Relaxed structures: P-6m2 TaN(10-10) on Im-3m W(110)

10 cells of TaN(10-10) on 12 of W(110), with [1-21-3] along [1-1-1]; the film is strained by +2.1% and −1.8% in the plane and +0.3% along its normal. The learned potential PET-MAD placed the film on the substrate, for up to three pairs of terminations. DFT then relaxed up to 6 Å on each side of the interface, with the rest of the substrate held and the rest of the film rigid, and the same atoms of each slab alone.

The interface (50 N, 50 Ta and 72 W atoms), relaxed in r2SCAN+rVV10:
172
Lattice="-8.2069 0 0 -1.8238 -10.3168 0 0 0 38.4" pbc="T T F"
W -9.118 -9.024 7.261
W -6.382 -9.024 7.261
W -3.647 -9.024 7.261
W -7.294 -6.445 7.261
W -4.559 -6.445 7.261
W -1.823 -6.445 7.261
W -8.206 -3.866 7.261
W -5.47 -3.866 7.261
W -2.735 -3.866 7.261
W -6.382 -1.287 7.261
W -3.647 -1.287 7.261
W -0.911 -1.287 7.261
W -10.029 -10.315 9.412
W -7.294 -10.315 9.412
W -4.558 -10.315 9.412
W -8.206 -7.736 9.412
W -5.47 -7.736 9.412
W -2.734 -7.736 9.412
W -9.118 -5.157 9.412
W -6.382 -5.157 9.412
W -3.646 -5.157 9.412
W -7.294 -2.578 9.412
W -4.558 -2.578 9.412
W -1.823 -2.578 9.412
W -9.119 -9.027 11.64
W -6.383 -9.027 11.64
W -3.647 -9.027 11.64
W -7.295 -6.448 11.64
W -4.559 -6.448 11.64
W -1.824 -6.448 11.64
W -8.207 -3.869 11.64
W -5.471 -3.869 11.64
W -2.736 -3.869 11.64
W -6.383 -1.29 11.64
W -3.647 -1.29 11.64
W -0.912 -1.29 11.64
W -4.561 -10.312 13.87
W -1.825 -10.314 13.87
W -8.207 -7.737 13.875
W -5.469 -7.741 13.875
W -2.738 -7.734 13.875
W -6.382 -5.161 13.87
W -3.647 -5.162 13.87
W -0.914 -5.153 13.867
W -7.295 -2.579 13.876
W -4.557 -2.58 13.877
W -1.826 -2.578 13.877
W -5.469 -0.005 13.867
W -9.104 -9.031 16.085
W -6.382 -9.036 16.109
W -3.642 -9.01 16.118
W -4.564 -6.465 16.118
W -7.31 -6.443 16.085
W -1.825 -6.438 16.109
W -8.2 -3.869 16.096
W -5.471 -3.88 16.113
W -2.733 -3.886 16.108
W -6.391 -1.289 16.096
W -3.651 -1.272 16.108
W -0.913 -1.278 16.113
W -1.88 -2.608 18.215
W -4.505 -2.549 18.215
W -10.01 -10.291 18.35
W -5.587 -7.815 18.331
W -8.206 -7.735 18.328
W -2.619 -7.66 18.331
W -6.404 -5.184 18.349
W -4.444 -10.15 18.365
W -3.763 -5.325 18.365
W -0.931 -5.049 18.374
W -7.296 -2.578 18.397
W -5.452 -0.108 18.375
N -9.266 -8.728 20.138
N -7.153 -6.742 20.143
N -3.192 -2.577 20.15
N -5.105 -8.786 20.22
N -3.105 -6.683 20.219
N -5.161 -4.681 20.155
N -1.224 -0.472 20.156
N -1.062 -4.693 20.378
N -7.296 -2.577 20.404
N -5.324 -0.461 20.378
Ta -7.161 -8.768 20.995
Ta -3.082 -8.765 20.985
Ta -9.255 -6.702 20.994
Ta -5.128 -6.705 20.985
Ta -7.237 -4.641 20.997
Ta -3.114 -4.624 20.988
Ta -5.254 -2.566 20.982
Ta -1.131 -2.587 20.982
Ta -7.355 -0.513 20.998
Ta -3.272 -0.529 20.988
N -6.114 -9.792 22.703
N -2.015 -9.791 22.675
N -8.209 -7.735 22.676
N -4.105 -7.735 22.68
N -6.194 -5.678 22.675
N -2.095 -5.678 22.703
N -8.298 -3.609 22.728
N -4.194 -3.61 22.675
N -6.295 -1.544 22.728
N -2.192 -1.544 22.675
Ta -8.165 -9.797 23.541
Ta -4.063 -9.801 23.534
Ta -6.155 -7.733 23.537
Ta -2.054 -7.736 23.536
Ta -8.251 -5.673 23.541
Ta -4.146 -5.669 23.534
Ta -6.245 -3.609 23.541
Ta -2.14 -3.605 23.54
Ta -8.348 -1.544 23.541
Ta -4.245 -1.549 23.54
N -9.21 -8.766 25.23
N -5.107 -8.766 25.23
N -7.204 -6.703 25.23
N -3.101 -6.703 25.23
N -5.198 -4.639 25.23
N -1.095 -4.639 25.23
N -7.295 -2.576 25.23
N -3.192 -2.576 25.23
N -5.289 -0.513 25.23
N -1.186 -0.513 25.23
Ta -7.161 -8.768 26.08
Ta -3.058 -8.768 26.08
Ta -9.259 -6.704 26.08
Ta -5.155 -6.704 26.08
Ta -7.252 -4.641 26.08
Ta -3.149 -4.641 26.08
Ta -5.246 -2.578 26.08
Ta -1.143 -2.578 26.08
Ta -7.343 -0.514 26.08
Ta -3.24 -0.514 26.08
N -6.112 -9.8 27.767
N -2.008 -9.8 27.767
N -8.209 -7.736 27.767
N -4.106 -7.736 27.767
N -6.203 -5.673 27.767
N -2.099 -5.673 27.767
N -8.3 -3.609 27.767
N -4.197 -3.609 27.767
N -6.294 -1.546 27.767
N -2.191 -1.546 27.767
Ta -8.161 -9.8 28.618
Ta -4.058 -9.8 28.618
Ta -6.155 -7.737 28.618
Ta -2.051 -7.737 28.618
Ta -8.252 -5.673 28.618
Ta -4.149 -5.673 28.618
Ta -6.246 -3.61 28.618
Ta -2.143 -3.61 28.618
Ta -8.343 -1.547 28.618
Ta -4.24 -1.547 28.618
N -9.208 -8.765 30.304
N -5.104 -8.765 30.304
N -7.202 -6.701 30.304
N -3.098 -6.701 30.304
N -5.196 -4.638 30.304
N -1.092 -4.638 30.304
N -7.293 -2.575 30.304
N -3.189 -2.575 30.304
N -5.287 -0.511 30.304
N -1.183 -0.511 30.304
Ta -7.155 -8.764 31.135
Ta -3.052 -8.764 31.135
Ta -9.252 -6.7 31.135
Ta -5.149 -6.7 31.135
Ta -7.246 -4.637 31.135
Ta -3.143 -4.637 31.135
Ta -5.24 -2.574 31.135
Ta -1.137 -2.574 31.135
Ta -7.337 -0.51 31.135
Ta -3.234 -0.51 31.135

The strained slab of P-6m2 TaN(10-10) alone (50 N and 50 Ta atoms), relaxed in r2SCAN+rVV10:
100
Lattice="-8.2069 0 0 -1.8238 -10.3168 0 0 0 24" pbc="T T F"
N -9.213 -8.765 6.611
N -5.109 -8.765 6.611
N -7.207 -6.701 6.611
N -3.103 -6.701 6.611
N -5.2 -4.638 6.611
N -1.097 -4.638 6.611
N -7.298 -2.575 6.611
N -3.194 -2.575 6.611
N -5.292 -0.511 6.611
N -1.188 -0.511 6.611
Ta -7.161 -8.764 7.207
Ta -3.058 -8.764 7.207
Ta -9.258 -6.701 7.207
Ta -5.155 -6.701 7.207
Ta -7.252 -4.638 7.207
Ta -3.149 -4.638 7.207
Ta -5.246 -2.574 7.207
Ta -1.143 -2.574 7.207
Ta -7.343 -0.511 7.207
Ta -3.24 -0.511 7.207
N -6.112 -9.796 8.975
N -2.009 -9.796 8.975
N -8.21 -7.733 8.975
N -4.106 -7.733 8.975
N -6.204 -5.669 8.975
N -2.1 -5.67 8.975
N -8.301 -3.606 8.975
N -4.197 -3.606 8.975
N -6.295 -1.543 8.975
N -2.191 -1.543 8.975
Ta -8.164 -9.796 9.805
Ta -4.061 -9.796 9.805
Ta -6.158 -7.733 9.805
Ta -2.054 -7.733 9.805
Ta -8.255 -5.669 9.805
Ta -4.152 -5.669 9.805
Ta -6.249 -3.606 9.805
Ta -2.146 -3.606 9.805
Ta -8.346 -1.543 9.805
Ta -4.243 -1.543 9.805
N -9.212 -8.764 11.505
N -5.109 -8.764 11.505
N -7.206 -6.7 11.505
N -3.102 -6.7 11.505
N -5.2 -4.637 11.505
N -1.096 -4.637 11.505
N -7.297 -2.574 11.505
N -3.194 -2.574 11.505
N -5.291 -0.51 11.505
N -1.187 -0.51 11.505
Ta -7.163 -8.765 12.356
Ta -3.059 -8.765 12.356
Ta -9.26 -6.702 12.356
Ta -5.157 -6.702 12.356
Ta -7.254 -4.639 12.356
Ta -3.151 -4.639 12.356
Ta -5.248 -2.575 12.356
Ta -1.144 -2.575 12.356
Ta -7.345 -0.512 12.356
Ta -3.242 -0.512 12.356
N -6.113 -9.797 14.043
N -2.01 -9.797 14.043
N -8.211 -7.734 14.043
N -4.107 -7.734 14.043
N -6.204 -5.671 14.043
N -2.101 -5.671 14.043
N -8.302 -3.607 14.043
N -4.198 -3.607 14.043
N -6.296 -1.544 14.043
N -2.192 -1.544 14.043
Ta -8.163 -9.798 14.893
Ta -4.059 -9.798 14.893
Ta -6.157 -7.734 14.893
Ta -2.053 -7.734 14.893
Ta -8.254 -5.671 14.893
Ta -4.15 -5.671 14.893
Ta -6.248 -3.608 14.893
Ta -2.144 -3.608 14.893
Ta -8.345 -1.544 14.893
Ta -4.242 -1.544 14.893
N -9.209 -8.762 16.58
N -5.106 -8.762 16.58
N -7.203 -6.699 16.58
N -3.1 -6.699 16.58
N -5.197 -4.636 16.58
N -1.094 -4.636 16.58
N -7.295 -2.572 16.58
N -3.191 -2.572 16.58
N -5.288 -0.509 16.58
N -1.185 -0.509 16.58
Ta -7.157 -8.761 17.41
Ta -3.053 -8.761 17.41
Ta -9.254 -6.698 17.41
Ta -5.151 -6.698 17.41
Ta -7.248 -4.635 17.41
Ta -3.144 -4.635 17.41
Ta -5.242 -2.571 17.41
Ta -1.138 -2.571 17.41
Ta -7.339 -0.508 17.41
Ta -3.236 -0.508 17.41
